Relaxed structures: Cmcm YSi(001) on Fm-3m NaCl(100)

5 cells of YSi(001) on 7 of NaCl(100), with [110] along [001]; the film is strained by −0.9% and −3.3% in the plane and +1.3% along its normal. The learned potential PET-MAD placed the film on the substrate, for up to three pairs of terminations. DFT then relaxed up to 6 Å on each side of the interface, with the rest of the substrate held and the rest of the film rigid, and the same atoms of each slab alone.

The interface (49 Cl, 49 Na, 30 Si and 30 Y atoms), relaxed in r2SCAN+rVV10:
158
Lattice="3.9255 3.9255 0 -15.7018 11.7764 0 0 0 43.2" pbc="T T F"
Cl -1.96 1.96 6.888
Cl -5.885 5.886 6.888
Cl -1.96 5.886 6.888
Cl -9.811 9.811 6.888
Cl -5.885 9.811 6.888
Cl -13.736 13.737 6.888
Cl -9.811 13.737 6.888
Na -3.922 3.924 6.994
Na 0.003 3.925 6.994
Na -7.848 7.85 6.994
Na -3.922 7.85 6.994
Na -15.698 11.775 6.994
Na -11.773 11.775 6.994
Na -7.848 11.775 6.994
Na -1.952 1.968 9.702
Cl -3.923 3.925 9.733
Cl 0.002 3.925 9.733
Na -5.877 5.893 9.702
Na -1.952 5.893 9.702
Cl -7.848 7.85 9.733
Cl -3.923 7.85 9.733
Na -9.803 9.819 9.702
Na -5.877 9.819 9.702
Cl -15.699 11.776 9.733
Cl -11.774 11.776 9.733
Cl -7.848 11.776 9.733
Na -13.728 13.744 9.702
Na -9.803 13.744 9.702
Na 0 0 12.5
Cl -1.963 1.963 12.5
Cl 1.963 1.963 12.5
Na -3.925 3.925 12.5
Na 0 3.926 12.5
Cl -5.888 5.888 12.5
Cl -1.963 5.888 12.5
Na -7.851 7.851 12.5
Na -3.925 7.851 12.5
Cl -9.814 9.814 12.5
Cl -5.888 9.814 12.5
Na -11.776 11.776 12.5
Na -7.851 11.776 12.5
Cl -9.814 13.739 12.5
Cl 0 0 15.276
Na -1.963 1.963 15.276
Na 1.963 1.963 15.276
Cl -3.925 3.925 15.276
Cl 0 3.926 15.276
Na -5.888 5.888 15.276
Na -1.963 5.888 15.276
Cl -7.851 7.851 15.276
Cl -3.925 7.851 15.276
Na -9.814 9.814 15.276
Na -5.888 9.814 15.276
Cl -11.776 11.776 15.276
Cl -7.851 11.776 15.276
Na -9.814 13.739 15.276
Na 0 0 18.051
Cl -1.963 1.963 18.051
Cl 1.963 1.963 18.051
Na -3.925 3.925 18.051
Na 0 3.926 18.051
Cl -5.888 5.888 18.051
Cl -1.963 5.888 18.051
Na -7.851 7.851 18.051
Na -3.925 7.851 18.051
Cl -9.814 9.814 18.051
Cl -5.888 9.814 18.051
Na -11.776 11.776 18.051
Na -7.851 11.776 18.051
Cl -9.814 13.739 18.051
Na -5.911 9.803 20.743
Na 1.933 1.932 20.771
Na -1.876 2.042 20.837
Cl -7.875 7.838 20.753
Na -9.768 9.87 20.825
Cl -11.803 15.665 20.782
Cl 0.057 4.031 20.855
Na -5.968 5.831 20.87
Na -1.94 5.907 20.85
Cl -3.959 7.758 20.863
Cl -11.773 11.744 20.89
Cl -7.829 11.856 20.904
Na -9.835 13.727 20.853
Cl -3.915 3.956 20.98
Cl 1.844 1.842 23.424
Na -7.949 7.871 23.441
Cl -5.929 9.744 23.364
Na 3.786 3.8 23.52
Cl -1.62 2.145 23.654
Na 0.341 4.151 23.66
Na -4.206 7.687 23.671
Cl -9.602 9.992 23.71
Na -11.9 11.739 23.732
Na -3.849 4 23.847
Cl -6.258 5.78 23.819
Cl -1.875 5.955 23.762
Na -7.587 11.917 23.816
Cl -9.943 13.701 23.804
Y -0.624 2.081 26.486
Y -7.516 5.994 26.535
Y -9.209 9.941 26.533
Si 2.309 3.265 26.594
Y -2.092 6.014 26.57
Si -6.316 11.117 26.621
Y -10.674 13.858 26.562
Si -3.271 3.302 26.703
Si -4.739 7.234 26.672
Si -11.849 11.16 26.69
Si 3.587 3.836 28.535
Si -8.959 7.752 28.543
Si -1.904 3.822 28.553
Y 0.782 4.941 28.559
Y -4.705 4.979 28.611
Si -3.447 7.769 28.578
Y -11.762 8.879 28.576
Y -6.266 8.888 28.556
Si -10.521 11.685 28.567
Y -13.35 12.823 28.566
Y -0.468 2.134 30.512
Si 2.194 3.258 30.532
Y -7.526 6.073 30.522
Y -2.029 6.061 30.528
Si -4.868 7.195 30.548
Y -9.095 9.986 30.518
Si -11.935 11.111 30.546
Si -6.432 11.108 30.537
Y -10.671 13.921 30.516
Si -3.295 3.253 30.551
Si -1.854 3.852 32.462
Si 3.641 3.852 32.462
Y -4.668 4.979 32.477
Y 0.828 4.979 32.477
Si -8.92 7.777 32.462
Si -3.425 7.777 32.462
Y -11.734 8.905 32.477
Y -6.238 8.905 32.477
Si -10.49 11.703 32.462
Y -13.304 12.83 32.477
Y -0.427 2.153 34.409
Si -3.255 3.275 34.428
Si 2.24 3.275 34.428
Y -7.493 6.079 34.409
Y -1.998 6.079 34.409
Si -4.825 7.201 34.428
Y -9.063 10.004 34.409
Si -11.891 11.126 34.428
Si -6.396 11.126 34.428
Y -10.634 13.93 34.409
Si -1.953 3.806 36.358
Si 3.543 3.806 36.358
Y -4.607 5.006 36.364
Y 0.889 5.006 36.364
Si -9.018 7.731 36.358
Si -3.523 7.731 36.358
Y -11.673 8.931 36.364
Y -6.177 8.931 36.364
Si -10.588 11.657 36.358
Y -13.243 12.857 36.364

The strained slab of Cmcm YSi(001) alone (30 Si and 30 Y atoms), relaxed in r2SCAN+rVV10:
60
Lattice="3.9255 3.9255 0 -15.7018 11.7764 0 0 0 23.04" pbc="T T F"
Y -0.52 2.119 6.628
Si -3.185 3.317 6.622
Si 2.31 3.317 6.622
Y -7.586 6.044 6.628
Y -2.09 6.044 6.628
Si -4.756 7.243 6.622
Y -9.156 9.97 6.628
Si -11.821 11.168 6.622
Si -6.326 11.168 6.622
Y -10.726 13.895 6.628
Si -1.909 3.835 8.57
Si 3.587 3.835 8.57
Y -4.709 4.97 8.578
Y 0.786 4.97 8.578
Si -8.975 7.76 8.57
Si -3.479 7.76 8.57
Y -11.775 8.895 8.578
Y -6.279 8.895 8.578
Si -10.545 11.685 8.57
Y -13.345 12.821 8.578
Y -0.476 2.142 10.526
Y -7.542 6.067 10.526
Y -2.046 6.068 10.526
Y -9.112 9.993 10.526
Y -10.682 13.918 10.526
Si -3.314 3.26 10.554
Si 2.181 3.26 10.554
Si -4.885 7.185 10.554
Si -11.95 11.111 10.554
Si -6.455 11.111 10.554
Si -1.875 3.851 12.471
Si 3.621 3.851 12.471
Y -4.688 4.978 12.487
Y 0.807 4.978 12.487
Si -8.94 7.776 12.471
Si -3.445 7.776 12.471
Y -11.754 8.904 12.487
Y -6.258 8.904 12.487
Si -10.511 11.702 12.471
Y -13.324 12.829 12.487
Y -0.448 2.152 14.419
Si -3.275 3.274 14.438
Si 2.22 3.274 14.438
Y -7.514 6.078 14.419
Y -2.018 6.078 14.419
Si -4.846 7.2 14.438
Y -9.084 10.003 14.419
Si -11.911 11.125 14.438
Si -6.416 11.125 14.438
Y -10.654 13.929 14.419
Si -1.973 3.805 16.368
Si 3.523 3.805 16.368
Y -4.627 5.005 16.373
Y 0.868 5.005 16.373
Si -9.038 7.73 16.368
Si -3.543 7.73 16.368
Y -11.693 8.93 16.373
Y -6.197 8.93 16.373
Si -10.609 11.656 16.368
Y -13.263 12.856 16.373
